Relaxed surfaces of Ba3SiSe5 (P63mc)

Miller indices refer to the conventional cell with roughly a = 9.9 Å, c = 7.5 Å. A slab's termination, or an adsorbate's site, needn't be the most stable one. Unless it was free, the lattice is the bulk crystal's, which may come from another functional.

A (10-11) slab (12 Ba, 20 Se and 4 Si atoms), relaxed in r2SCAN with the first 13 atoms held:
36
Lattice="10.1391 0 0 5.0696 11.3254 0 0 0 26.8915" pbc="T T F"
Si 10.139 11.085 11.254
Ba 10.139 0.269 11.527
Se 3.191 6.166 11.566
Se 6.948 6.166 11.566
Se 10.139 9.853 13.176
Ba 2.342 3.576 13.446
Ba 7.797 3.576 13.446
Se 10.139 5.723 13.941
Se 5.07 9.633 14.106
Ba 7.797 7.932 14.51
Ba 12.481 7.932 14.51
Se 5.07 2.836 15.03
Se 10.139 1.881 15.057
Se 9.72 1.502 7.912
Ba 12.997 10.393 8.319
Se 4.91 5.201 8.503
Ba 2.258 3.056 8.947
Ba 7.64 3.558 9.178
Se 10.018 9.796 9.388
Se 5.161 8.784 9.682
Si 5.034 6.608 10.308
Se 10.173 3.597 11.035
Se 6.995 1.017 11.077
Ba 10.149 6.996 11.075
Se 3.257 1.174 11.312
Si 5.068 11.057 15.874
Se 3.253 5.59 16.684
Se 6.895 5.586 16.669
Ba 5.069 0.129 16.836
Se 10.135 8.231 16.85
Si 5.074 4.145 16.877
Se 6.931 10.421 17.017
Se 13.347 10.42 17.021
Ba 10.142 5.182 17.067
Ba 5.075 7.971 17.963
Se 5.077 2.933 18.705

A (10-11) slab (24 Ba, 40 Se and 8 Si atoms), relaxed in r2SCAN with the first 26 atoms held:
72
Lattice="12.4083 0 0 4.1234 18.5085 0 0 0 27.1615" pbc="T T F"
Si 1.833 6.375 11.524
Si 10.099 15.629 11.524
Se 11.055 1.452 11.836
Ba 4.369 1.956 11.797
Se 8.447 7.277 11.836
Se 6.912 10.707 11.836
Ba 12.635 11.21 11.797
Se 4.305 16.531 11.836
Se 13.116 5.871 13.446
Se 8.974 15.125 13.446
Ba 8.344 1.169 13.716
Ba 6.43 5.445 13.716
Ba 4.202 10.423 13.716
Ba 14.696 14.699 13.716
Se 9.347 4.184 14.211
Se 5.205 13.438 14.211
Se 2.579 1.154 14.376
Se 10.845 10.409 14.376
Ba 12.32 2.949 14.78
Ba 10.406 7.224 14.78
Ba 8.178 12.203 14.78
Ba 6.264 16.479 14.78
Se 5.84 2.614 15.327
Se 4.641 7.632 15.3
Se 14.106 11.868 15.327
Se 12.907 16.886 15.3
Se 5.131 13.296 8.209
Se 5.288 2.744 8.332
Ba 2.332 3.409 8.541
Se 13.23 11.907 8.489
Ba 10.32 12.662 8.545
Se 6.743 8.657 8.788
Se 14.963 17.988 8.807
Ba 3.856 10.625 9.072
Ba 14.861 14.592 9.149
Ba 7.805 0.907 9.295
Ba 6.291 5.565 9.487
Se 13.017 5.876 9.685
Se 8.869 15.336 9.704
Se 1.832 0.725 10.014
Se 10.103 9.913 9.995
Si 8.051 9.198 10.555
Si 16.317 18.426 10.568
Ba 6.194 13.875 10.996
Ba 10.48 4.702 11.289
Se 7.417 3.251 11.371
Se 3.754 5.09 11.441
Se 12.059 14.476 11.485
Se 2.409 8.573 11.573
Se 3.066 12.511 11.566
Se 10.602 17.895 11.781
Si 3.906 1.745 16.11
Si 12.149 10.997 16.125
Ba 10.023 15.555 16.518
Si 14.511 17.597 16.596
Ba 2.108 6.544 16.989
Se 7.896 7.128 16.997
Se 6.424 10.393 17.021
Se 10.597 1.196 17.172
Se 11.609 5.072 17.234
Si 5.797 8.145 17.163
Ba 4.569 12.965 17.193
Se 3.796 16.325 17.166
Se 2.615 3.183 17.323
Ba 8.727 4.084 17.264
Se 12.333 9.066 17.336
Se 10.834 12.471 17.313
Se 7.265 14.518 17.276
Se 8.309 18.306 17.295
Ba 9.352 9.753 18.232
Ba 1.348 0.552 18.318
Se 4.657 7.622 18.965

A (0001) slab (12 Ba, 20 Se and 4 Si atoms), relaxed in r2SCAN with the first 16 atoms held:
36
Lattice="10.1391 0 0 -5.0696 8.7807 0 0 0 29.1271" pbc="T T F"
Si 0 5.854 12.78
Ba 2.342 1.352 13.313
Ba 7.797 1.352 13.313
Ba 5.07 6.076 13.313
Se 0 3.685 13.491
Se -1.879 6.938 13.491
Se 1.879 6.938 13.491
Se 5.07 2.927 14.074
Se 0 0 15.053
Si 5.07 2.927 16.357
Ba 0 2.705 16.889
Ba -2.727 7.428 16.889
Ba 2.727 7.428 16.889
Se 3.191 1.842 17.068
Se 6.948 1.842 17.068
Se 5.07 5.096 17.068
Se 0 0 7.724
Ba 0 2.561 9.549
Ba -2.852 7.5 9.549
Ba 2.852 7.5 9.549
Se 3.193 1.843 10.065
Se 6.947 1.843 10.065
Si 5.07 2.927 10.102
Se 5.07 5.094 10.065
Se 0 5.854 10.432
Se 0 0 11.421
Se 0 5.854 17.122
Se 0 0 18.933
Si 0 5.854 19.431
Se 0 3.662 20.07
Se -1.898 6.95 20.07
Se 1.898 6.95 20.07
Ba 2.592 1.497 20.314
Ba 7.547 1.497 20.314
Ba 5.07 5.787 20.314
Se 5.07 2.927 21.373

A (10-12) slab (24 Ba, 40 Se and 8 Si atoms), relaxed in r2SCAN with the first 27 atoms held:
72
Lattice="10.1391 0 0 0 18.9623 0 0 0 29.049" pbc="T T F"
Se 0 2.069 12.313
Se 5.07 7.549 12.257
Se 5.07 11.55 12.313
Si 5.07 5.272 12.417
Se 0 8.471 12.511
Se 5.07 15.723 12.79
Ba 0 5.267 12.994
Se 3.191 4.536 13.485
Se 6.948 4.536 13.485
Ba 2.727 13.496 13.504
Ba 7.412 13.496 13.504
Se 0 15.241 13.615
Ba 2.342 1.51 14.524
Ba 7.797 1.51 14.524
Si 0 9.332 14.625
Se 1.879 10.604 14.874
Se 8.26 10.604 14.874
Ba 5.07 9.738 15.035
Se 0 3.418 15.626
Se 5.07 12.9 15.626
Se 0 18.379 15.569
Si 0 16.102 15.729
Se 5.07 0.339 15.823
Se 0 7.591 16.102
Ba 5.07 16.097 16.306
Ba 2.342 5.364 16.816
Ba 7.797 5.364 16.816
Se 1.852 8.015 8.459
Se 8.27 8.004 8.454
Ba 7.783 17.45 8.477
Se 9.806 0.733 8.706
Ba 5.065 7.154 8.792
Si 10.134 6.977 8.895
Se 5.043 10.175 8.859
Se 0.368 15.832 9.081
Se 4.792 16.594 9.175
Se 10.13 4.914 9.652
Ba 4.849 13.243 9.655
Si 10.114 13.883 9.932
Ba 2.133 2.391 10.021
Se 8.126 13.038 10.215
Ba 7.8 2.633 10.316
Se 4.976 4.315 10.291
Se 1.686 12.637 10.441
Ba 7.432 9.779 11.158
Ba 2.739 9.633 11.256
Si 5.026 17.415 11.279
Se 7.021 18.577 11.439
Ba 0.198 17.9 11.761
Se 3.331 18.875 11.755
Se 5.07 6.891 16.429
Se 1.886 15.307 16.731
Se 8.252 15.305 16.726
Si 5.074 1.188 17.908
Ba 2.71 12.235 17.942
Ba 7.429 12.233 17.943
Se 3.248 2.504 18.234
Se 6.905 2.502 18.218
Se 5.068 10.035 18.37
Si 5.071 7.792 18.545
Ba 0.005 1.865 18.623
Se 10.136 4.985 19.14
Se 0 11.348 19.224
Se 5.07 14.478 19.254
Se 5.076 18.384 19.308
Ba 0.004 8.187 19.356
Se 3.225 6.962 19.593
Se 6.922 6.968 19.589
Ba 2.532 16.493 19.74
Ba 7.615 16.487 19.738
Ba 5.08 4.429 20.147
Se 0.002 18.109 20.32
